Relaxed structures: Cu(111) on NaF(110) (rock salt structure)

The metal film is strained to fit the substrate, and the learned potential PET-MAD placed it. DFT then relaxed the substrate's upper half and the film's two nearest planes, with the rest of the film rigid.

The interface (44 Cu, 24 F and 24 Na atoms), relaxed in r2SCAN+rVV10:
92
Lattice="6.4639 0 0 0 9.1413 0 0 0 27.7472" pbc="T T F"
F 0 2.282 5.5
F 3.231 2.282 5.5
Na 0.001 4.567 5.534
Na 3.233 4.567 5.534
F 0 6.853 5.5
F 3.231 6.853 5.5
Na 0.001 9.138 5.534
Na 3.233 9.138 5.534
Na 1.616 2.283 7.053
Na 4.848 2.283 7.053
F 1.617 4.569 7.065
F 4.848 4.569 7.065
Na 1.616 6.854 7.053
Na 4.848 6.854 7.053
F 1.617 9.139 7.065
F 4.848 9.139 7.065
Na 0 0 8.72
Na 3.232 0 8.72
F 0 2.285 8.72
F 3.232 2.285 8.72
Na 0 4.571 8.72
Na 3.232 4.571 8.72
F 0 6.856 8.72
F 3.232 6.856 8.72
F 1.625 0.009 10.339
Na 1.614 2.295 10.306
Na 4.851 2.288 10.304
Na 4.85 6.849 10.307
Na 1.615 6.866 10.311
F 4.862 9.137 10.338
F 1.602 4.581 10.356
F 4.841 4.57 10.354
F 0 2.3 11.935
F 3.238 2.298 11.921
F 0.001 6.857 11.946
F 3.235 6.858 11.932
Na 0.021 0.011 11.987
Na 3.279 0.01 11.978
Na 3.197 4.577 11.998
Na 6.431 4.576 12.029
Na 1.63 2.215 13.448
Na 4.84 2.35 13.456
Na 1.622 6.836 13.469
Na 4.846 6.926 13.463
F 1.715 9.099 13.533
F 4.899 0.095 13.568
F 1.587 4.489 13.614
F 4.761 4.637 13.597
Cu 5.151 0.652 15.941
Cu 1.647 4.026 15.897
Cu 4.034 4.833 15.895
Cu 2.782 8.981 15.966
Cu 1.04 1.508 16.132
Cu 3.392 2.326 16.122
Cu 5.761 3.151 16.124
Cu 6.358 5.692 16.104
Cu 0.455 8.131 16.096
Cu 2.258 6.493 16.165
Cu 4.566 7.319 16.172
Cu 0.137 0.411 18.121
Cu 2.496 1.235 18.133
Cu 4.855 2.063 18.122
Cu 0.765 2.939 18.113
Cu 3.102 3.765 18.071
Cu 5.434 4.571 18.113
Cu 1.321 5.382 18.125
Cu 3.68 6.207 18.143
Cu 1.929 7.915 18.131
Cu 4.264 8.749 18.107
Cu 6.035 7.067 18.157
Cu 1.605 0.157 20.177
Cu 3.956 0.988 20.177
Cu 6.306 1.819 20.177
Cu 2.193 2.65 20.177
Cu 4.544 3.481 20.177
Cu 0.43 4.312 20.177
Cu 2.781 5.143 20.177
Cu 5.131 5.974 20.177
Cu 1.018 6.806 20.177
Cu 3.368 7.636 20.177
Cu 5.719 8.467 20.177
Cu 5.327 0.711 22.233
Cu 1.214 1.542 22.233
Cu 3.564 2.373 22.233
Cu 5.915 3.204 22.233
Cu 1.801 4.035 22.233
Cu 4.152 4.866 22.233
Cu 0.039 5.697 22.233
Cu 2.389 6.528 22.233
Cu 4.739 7.36 22.233
Cu 0.626 8.191 22.233
Cu 2.977 9.021 22.233

The substrate's slab alone (24 F and 24 Na atoms), relaxed in r2SCAN+rVV10:
48
Lattice="6.4639 0 0 0 9.1413 0 0 0 27.7472" pbc="T T F"
F 0 2.282 5.5
F 3.231 2.282 5.5
Na 0.001 4.567 5.534
Na 3.233 4.567 5.534
F 0 6.853 5.5
F 3.231 6.853 5.5
Na 0.001 9.138 5.534
Na 3.233 9.138 5.534
Na 1.616 2.283 7.053
Na 4.848 2.283 7.053
F 1.617 4.569 7.065
F 4.848 4.569 7.065
Na 1.616 6.854 7.053
Na 4.848 6.854 7.053
F 1.617 9.139 7.065
F 4.848 9.139 7.065
Na 0 0 8.72
Na 3.232 0 8.72
F 0 2.285 8.72
F 3.232 2.285 8.72
Na 0 4.571 8.72
Na 3.232 4.571 8.72
F 0 6.856 8.72
F 3.232 6.856 8.72
F 1.616 0 10.336
F 4.848 0 10.336
Na 1.616 2.285 10.336
Na 4.848 2.285 10.336
F 1.616 4.571 10.336
F 4.848 4.571 10.336
Na 1.616 6.856 10.336
Na 4.848 6.856 10.336
Na 3.23 0.001 12.001
Na 6.462 0.001 12.001
F 3.229 2.287 11.993
F 6.461 2.287 11.993
Na 3.23 4.571 12.001
Na 6.462 4.571 12.001
F 3.229 6.857 11.993
F 6.461 6.857 11.993
F 1.613 0.002 13.549
F 4.845 0.002 13.549
Na 1.61 2.285 13.523
Na 4.842 2.285 13.523
F 1.613 4.573 13.549
F 4.845 4.573 13.549
Na 1.61 6.855 13.523
Na 4.842 6.855 13.523

The strained film alone (44 Cu atoms), relaxed in r2SCAN+rVV10:
44
Lattice="6.4639 0 0 0 9.1413 0 0 0 27.7472" pbc="T T F"
Cu 5.109 0.751 15.783
Cu 0.996 1.582 15.783
Cu 3.346 2.413 15.783
Cu 5.697 3.244 15.783
Cu 1.584 4.075 15.783
Cu 3.934 4.906 15.783
Cu 6.285 5.737 15.783
Cu 2.171 6.568 15.783
Cu 4.522 7.399 15.783
Cu 0.408 8.23 15.783
Cu 2.759 9.061 15.783
Cu 0.08 0.49 17.843
Cu 2.431 1.321 17.843
Cu 4.781 2.152 17.843
Cu 0.668 2.983 17.843
Cu 3.018 3.814 17.843
Cu 5.369 4.645 17.843
Cu 1.255 5.476 17.843
Cu 3.606 6.307 17.843
Cu 5.956 7.138 17.843
Cu 1.843 7.969 17.843
Cu 4.193 8.8 17.843
Cu 1.512 0.231 19.911
Cu 3.862 1.062 19.911
Cu 6.213 1.893 19.911
Cu 2.1 2.724 19.911
Cu 4.45 3.555 19.911
Cu 0.337 4.386 19.911
Cu 2.687 5.217 19.911
Cu 5.038 6.048 19.911
Cu 0.924 6.879 19.911
Cu 3.275 7.71 19.911
Cu 5.625 8.541 19.911
Cu 5.234 0.785 21.967
Cu 1.12 1.616 21.967
Cu 3.471 2.447 21.967
Cu 5.821 3.278 21.967
Cu 1.708 4.109 21.967
Cu 4.058 4.94 21.967
Cu 6.409 5.771 21.967
Cu 2.295 6.602 21.967
Cu 4.646 7.433 21.967
Cu 0.533 8.264 21.967
Cu 2.883 9.095 21.967
